Relaxed surfaces of SbTe3K3 (R3m)

Miller indices refer to the conventional cell with roughly a = 11.2 Å, c = 7.0 Å. A slab's termination, or an adsorbate's site, needn't be the most stable one. Unless it was free, the lattice is the bulk crystal's, which may come from another functional.

A (11-20) slab (9 K, 3 Sb and 9 Te atoms), relaxed in r2SCAN+rVV10:
21
Lattice="7.0374 0 0 -2.3458 6.4052 0 0 0 31.3604" pbc="T T F"
K 5.206 1.801 7.19
Te 1.649 1.009 7.551
Sb 0.128 0.07 9.677
K 2.082 3.729 9.776
Te 5.627 3.83 9.891
Te 1.202 1.189 11.989
K 4.657 1.319 12.367
K -0.08 4.513 13.141
Te 3.468 4.405 13.484
K -0.09 0.431 15.68
Te 3.427 0.717 15.68
Sb 2.23 3.225 15.68
Te 3.468 4.405 17.876
K -0.08 4.513 18.22
K 4.657 1.319 18.994
Te 1.202 1.189 19.372
Te 5.627 3.83 21.47
K 2.082 3.729 21.584
Sb 0.128 0.07 21.683
Te 1.649 1.009 23.809
K 5.206 1.801 24.17

A (11-20) slab (12 K, 4 Sb and 12 Te atoms), relaxed in r2SCAN+rVV10 with the first 10 atoms held:
28
Lattice="7.0374 0 0 -2.3458 6.4052 0 0 0 36.9074" pbc="T T F"
K 0.012 0.485 15.68
Te 3.569 0.734 15.68
Sb 2.34 3.203 15.68
Te 3.569 4.437 17.818
K 0.012 4.561 18.033
K 4.704 1.359 18.874
Te 1.224 1.234 19.09
Sb 7.031 0 21.227
K 2.358 3.688 21.227
Te -1.122 3.937 21.227
K 5.324 1.816 7.203
Te 1.765 1.034 7.561
Sb 0.248 0.087 9.686
K 2.206 3.748 9.794
Te -1.287 3.848 9.893
Te 1.315 1.209 11.999
K 4.772 1.33 12.358
K 0.028 4.526 13.145
Te 3.575 4.413 13.493
Te 1.229 1.21 23.415
K 4.719 1.324 23.762
K 0.08 4.532 24.55
Te 3.661 4.412 24.909
Te 3.404 0.646 27.015
K -0.139 0.546 27.113
Sb 2.593 3.29 27.222
Te 4.111 4.237 29.347
K 0.632 5.018 29.705
